Relaxed structures: C2/c ZnSiO3(110) on P63mc ZnO(10-10)

2 cells of ZnSiO3(110) on 4 of ZnO(10-10), with [1-10] along [1-210]; the film is strained by +3.2% and −4.1% in the plane and +0.4% along its normal. The learned potential PET-MAD placed the film on the substrate, for up to three pairs of terminations. DFT then relaxed up to 6 Å on each side of the interface, with the rest of the substrate held and the rest of the film rigid, and the same atoms of each slab alone.

The interface (136 O, 24 Si and 88 Zn atoms), relaxed in r2SCAN+rVV10:
248
Lattice="-6.4641 0 0 -3.232 -10.4037 0 0 0 56" pbc="T T F"
O -8.083 -7.187 7.542
O -4.851 -7.187 7.542
O -4.851 -1.985 7.542
O -1.619 -1.985 7.542
Zn -8.087 -5.376 7.865
Zn -4.855 -5.376 7.865
Zn -4.855 -0.174 7.865
Zn -1.623 -0.174 7.865
Zn -6.467 -7.796 8.344
Zn -3.235 -7.796 8.344
Zn -6.467 -2.594 8.344
Zn -3.235 -2.594 8.344
O -6.471 -9.76 8.47
O -3.239 -9.76 8.47
O -6.471 -4.558 8.47
O -3.239 -4.558 8.47
O -6.465 -7.169 10.3
O -3.233 -7.169 10.3
O -6.465 -1.967 10.3
O -3.233 -1.967 10.3
Zn -6.465 -5.21 10.373
Zn -3.233 -5.21 10.373
Zn -6.465 -0.008 10.373
Zn -3.233 -0.008 10.373
O -8.081 -9.759 11.249
O -4.849 -9.759 11.249
Zn -8.081 -7.779 11.217
Zn -4.849 -7.779 11.217
O -4.849 -4.558 11.249
O -1.617 -4.558 11.249
Zn -4.849 -2.577 11.217
Zn -1.617 -2.577 11.217
Zn -8.08 -10.402 13.103
Zn -4.848 -10.402 13.103
O -8.08 -7.175 13.103
O -4.848 -7.175 13.103
Zn -4.848 -5.2 13.103
Zn -1.616 -5.2 13.103
O -4.848 -1.974 13.103
O -1.616 -1.974 13.103
O -6.464 -9.776 14.036
O -3.232 -9.776 14.036
Zn -6.464 -7.801 14.036
Zn -3.232 -7.801 14.036
O -6.464 -4.574 14.036
O -3.232 -4.574 14.036
Zn -6.464 -2.599 14.036
Zn -3.232 -2.599 14.036
Zn -6.464 -10.402 15.902
Zn -3.232 -10.402 15.902
O -6.464 -7.175 15.902
O -3.232 -7.175 15.902
Zn -6.464 -5.2 15.902
Zn -3.232 -5.2 15.902
O -6.464 -1.974 15.902
O -3.232 -1.974 15.902
O -8.08 -9.776 16.835
O -4.848 -9.776 16.835
Zn -8.08 -7.801 16.835
Zn -4.848 -7.801 16.835
O -4.848 -4.574 16.835
O -1.616 -4.574 16.835
Zn -4.848 -2.599 16.835
Zn -1.616 -2.599 16.835
Zn -8.08 -10.402 18.701
Zn -4.848 -10.402 18.701
O -8.08 -7.175 18.701
O -4.848 -7.175 18.701
Zn -4.848 -5.2 18.701
Zn -1.616 -5.2 18.701
O -4.848 -1.974 18.701
O -1.616 -1.974 18.701
O -6.464 -9.776 19.634
O -3.232 -9.776 19.634
Zn -6.464 -7.801 19.634
Zn -3.232 -7.801 19.634
O -6.464 -4.574 19.634
O -3.232 -4.574 19.634
Zn -6.464 -2.599 19.634
Zn -3.232 -2.599 19.634
Zn -6.464 -10.402 21.5
Zn -3.232 -10.402 21.5
O -6.464 -7.175 21.5
O -3.232 -7.175 21.5
Zn -6.464 -5.2 21.5
Zn -3.232 -5.2 21.5
O -6.464 -1.974 21.5
O -3.232 -1.974 21.5
O -8.08 -9.776 22.433
O -4.848 -9.776 22.433
Zn -8.08 -7.801 22.433
Zn -4.848 -7.801 22.433
O -4.848 -4.574 22.433
O -1.616 -4.574 22.433
Zn -4.848 -2.599 22.433
Zn -1.616 -2.599 22.433
Zn -8.104 -10.39 24.31
Zn -4.877 -10.37 24.334
O -8.146 -7.159 24.285
O -4.884 -7.165 24.286
Zn -8.057 -5.185 24.311
Zn -4.833 -5.189 24.304
O -4.798 -1.956 24.27
O -1.535 -1.942 24.274
Zn -6.512 -7.817 25.148
Zn -3.167 -2.586 25.139
Zn -3.288 -7.794 25.227
O -6.437 -4.559 25.243
O -3.221 -4.557 25.228
Zn -6.398 -2.591 25.201
O -6.513 -9.775 25.276
O -3.239 -9.762 25.264
O -6.633 -7.136 26.978
O -3.018 -1.896 26.959
O -3.376 -7.123 27.106
Zn -6.451 -5.167 27.144
Zn -3.118 -5.164 27.118
O -6.225 -1.948 27.064
Zn -6.501 -10.365 27.22
Zn -0.122 -0.007 27.154
Zn -8.199 -7.868 27.802
Zn -4.561 -2.59 27.845
O -4.904 -9.64 27.949
Zn -5.048 -7.774 27.918
Zn -1.433 -2.655 27.857
O -1.565 -4.541 28.026
O -4.765 -4.525 28.053
O -8.212 -9.818 28.25
O -1.176 -1.676 29.548
O -5.713 -6.731 29.62
O -8.38 -7.525 29.804
O -3.892 -2.146 29.75
Zn -4.915 -4.866 29.923
Zn -8.89 -9.675 30.069
Zn -5.805 -1.933 30.302
Si -2.471 -1.878 30.515
Zn -3.659 -7.172 30.605
Si -7.001 -7.049 30.572
O -4.135 -8.973 30.785
O -6.053 -3.702 30.866
O -7.481 -5.759 31.441
O -2.62 -0.523 31.425
O -6.611 -8.349 31.464
O -2.1 -3.183 31.456
O -5.726 -0.541 31.605
Si -5.378 -9.402 31.739
O -4.207 -5.745 31.663
Si -7.293 -4.156 31.786
Si -3.786 -5.881 33.226
Si -5.352 -0.698 33.174
O -5.049 -9.32 33.314
O -2.689 -7.115 33.269
O -6.892 -4.104 33.342
O -4.241 -1.898 33.287
O -8.037 -9.628 33.603
O -3.195 -4.438 33.659
O -6.511 -1.099 34.238
Zn -1.981 -0.569 34.246
Si -8.511 -8.239 34.298
O -4.931 -6.268 34.302
Zn -6.872 -5.763 34.258
Si -3.643 -3.02 34.322
O -7.194 -7.537 34.894
O -2.338 -2.321 34.946
Zn -5.279 -8.133 35.041
Zn -6.895 -2.931 35.041
O -3.138 -8.576 35.452
O -4.754 -3.374 35.452
O -5.345 -9.946 35.985
O -6.961 -4.744 35.985
Zn -9.672 -10.389 36.396
Zn -4.824 -5.187 36.396
O -2.894 -5.802 36.58
O -4.51 -0.6 36.58
O -5.178 -7.074 37.061
O -6.794 -1.872 37.061
Si -6.417 -10.301 37.153
Zn -3.248 -7.588 37.219
Si -8.033 -5.099 37.153
Zn -4.864 -2.386 37.219
O -6.839 -8.9 37.884
O -1.991 -3.699 37.884
O -3.33 -9.273 38.156
Si -6.247 -7.41 38.235
O -7.355 -6.199 38.172
O -4.946 -4.071 38.156
Si -1.399 -2.208 38.235
O -2.507 -0.997 38.172
Si -9.205 -9.39 39.655
O -5.658 -7.526 39.734
O -3.251 -5.401 39.712
Si -4.356 -4.188 39.655
O -0.81 -2.324 39.734
O -4.867 -0.199 39.712
O -8.612 -7.9 40.007
O -3.764 -2.698 40.007
Zn -5.737 -9.21 40.67
Si -2.575 -6.499 40.734
Zn -7.353 -4.008 40.67
Si -4.191 -1.297 40.734
O -3.81 -9.725 40.83
O -5.426 -4.524 40.83
O -7.714 -5.795 41.307
O -2.866 -0.593 41.307
Zn -5.785 -6.409 41.494
Zn -0.937 -1.207 41.494
O -3.644 -6.852 41.904
O -5.26 -1.651 41.904
O -5.851 -8.222 42.438
O -1.003 -3.02 42.438
Zn -3.714 -8.665 42.848
Zn -5.33 -3.463 42.848
O -8.248 -9.28 43.032
O -3.4 -4.078 43.032
Si -6.94 -8.553 43.591
O -5.69 -5.306 43.629
Si -2.092 -3.351 43.591
O -0.842 -0.104 43.629
Zn -3.755 -5.846 43.683
Zn -5.37 -0.644 43.683
O -7.388 -7.145 44.276
O -2.54 -1.943 44.276
O -3.741 -7.518 44.564
O -5.358 -2.316 44.564
O -6.295 -9.628 44.658
Si -6.833 -5.665 44.723
O -1.447 -4.426 44.658
Si -1.985 -0.463 44.723
Si -3.43 -7.531 46.154
Si -5.046 -2.329 46.154
O -6.457 -5.911 46.273
O -1.609 -0.709 46.273
O -8.575 -8.5 46.501
O -3.103 -5.98 46.538
O -3.727 -3.298 46.501
O -4.719 -0.778 46.538
Zn -6.571 -7.746 46.878
Zn -1.723 -2.544 46.878
O -4.676 -8.107 46.971
O -6.292 -2.905 46.971
Si -8.255 -9.872 47.495
Si -3.407 -4.67 47.495
Zn -4.811 -9.855 47.842
Zn -6.427 -4.654 47.842
O -6.784 -9.374 48.026
O -1.936 -4.173 48.026
O -9.492 -10.102 48.453
O -4.644 -4.9 48.453

The strained slab of C2/c ZnSiO3(110) alone (72 O, 24 Si and 24 Zn atoms), relaxed in r2SCAN+rVV10:
120
Lattice="-6.4641 0 0 -3.232 -10.4037 0 0 0 33.6" pbc="T T F"
O -5.903 -6.695 7.287
O -1.056 -1.494 7.287
O -8.624 -7.418 7.712
O -3.776 -2.217 7.712
Zn -4.124 -6.948 7.901
Zn -5.74 -1.746 7.901
Si -7.15 -6.919 8.237
Si -2.302 -1.718 8.237
O -4.257 -8.672 8.822
O -5.873 -3.47 8.823
Zn -8.827 -9.035 8.895
Zn -3.979 -3.834 8.895
O -6.834 -8.29 9.239
O -7.457 -5.607 9.189
O -1.986 -3.088 9.239
O -2.609 -0.405 9.189
O -4.091 -5.681 9.468
O -5.707 -0.479 9.468
Si -5.522 -9.265 9.599
Si -7.138 -4.063 9.6
Si -3.745 -5.909 11.029
Si -5.361 -0.707 11.029
O -2.626 -7.11 11.135
O -4.242 -1.908 11.135
O -5.252 -9.29 11.195
O -6.868 -4.088 11.195
O -8.063 -9.618 11.469
O -3.215 -4.416 11.469
O -4.909 -6.295 12.094
Zn -6.844 -5.76 12.082
O -6.524 -1.093 12.094
Zn -1.996 -0.558 12.082
Si -8.491 -8.223 12.191
Si -3.643 -3.021 12.191
O -7.188 -7.517 12.805
O -2.34 -2.315 12.805
Zn -5.282 -8.136 12.9
Zn -6.898 -2.934 12.9
O -3.141 -8.58 13.31
O -4.757 -3.378 13.31
O -5.349 -9.949 13.844
O -6.965 -4.747 13.844
Zn -9.675 -10.393 14.255
Zn -4.827 -5.191 14.255
O -2.898 -5.806 14.438
O -4.514 -0.604 14.438
O -5.181 -7.078 14.919
O -6.797 -1.876 14.919
Si -6.42 -10.305 15.012
Si -8.036 -5.103 15.012
Zn -3.252 -7.592 15.078
Zn -4.868 -2.39 15.078
O -6.843 -8.904 15.743
O -1.995 -3.702 15.743
O -3.334 -9.277 16.015
O -7.358 -6.203 16.031
O -4.95 -4.075 16.015
O -2.51 -1.001 16.031
Si -6.25 -7.414 16.094
Si -1.402 -2.212 16.094
Si -9.208 -9.393 17.514
Si -4.36 -4.191 17.514
O -5.661 -7.529 17.593
O -3.255 -5.404 17.57
O -0.813 -2.327 17.593
O -4.87 -0.202 17.57
O -8.616 -7.903 17.865
O -3.768 -2.701 17.865
Zn -5.741 -9.214 18.529
Zn -7.357 -4.012 18.529
Si -2.578 -6.502 18.592
Si -4.194 -1.3 18.592
O -3.813 -9.729 18.689
O -5.429 -4.527 18.689
O -7.717 -5.798 19.165
O -2.869 -0.596 19.165
Zn -5.789 -6.412 19.352
Zn -0.941 -1.21 19.352
O -3.648 -6.856 19.763
O -5.264 -1.654 19.763
O -5.855 -8.225 20.297
O -1.007 -3.024 20.297
Zn -3.717 -8.669 20.707
Zn -5.333 -3.467 20.707
O -8.252 -9.284 20.891
O -3.404 -4.082 20.891
Si -6.944 -8.556 21.45
Zn -3.758 -5.85 21.542
O -5.693 -5.309 21.488
Si -2.096 -3.354 21.45
Zn -5.374 -0.648 21.542
O -0.845 -0.107 21.488
O -7.391 -7.148 22.135
O -2.543 -1.946 22.135
O -3.745 -7.521 22.423
O -5.361 -2.32 22.423
O -6.299 -9.631 22.516
O -1.451 -4.429 22.516
Si -6.837 -5.668 22.581
Si -1.988 -0.467 22.581
Si -3.433 -7.535 24.013
Si -5.049 -2.333 24.013
O -6.461 -5.914 24.132
O -1.613 -0.712 24.132
O -8.578 -8.504 24.359
O -3.107 -5.984 24.396
O -3.73 -3.302 24.359
O -4.723 -0.782 24.396
Zn -6.574 -7.75 24.737
Zn -1.726 -2.548 24.737
O -4.679 -8.111 24.83
O -6.295 -2.909 24.83
Si -8.259 -9.876 25.354
Si -3.411 -4.674 25.354
Zn -4.814 -9.859 25.701
Zn -6.43 -4.657 25.701
O -6.788 -9.378 25.884
O -1.94 -4.176 25.884
O -9.496 -10.105 26.311
O -4.648 -4.904 26.311
